Relaxed structures from a DFT study of V8N (P42/mnm)

They can include metastable forms and reference structures, such as a clean host or a free molecule. Learned potentials proposed many of the starting structures, and made any amorphous part.

A crystal (V8N), relaxed in rev-vdW-DF2:
{"group": "P4_2/mnm", "cell": {"a": 8.67, "c": 2.955}, "sites": [["N", "2b", 0, 0, 0.5], ["V", "4f", 0.1123, 0.1123, 0], ["V", "4f", 0.1577, 0.8423, 0.5], ["V", "8i", 0.1149, 0.3735, 0.5]]}
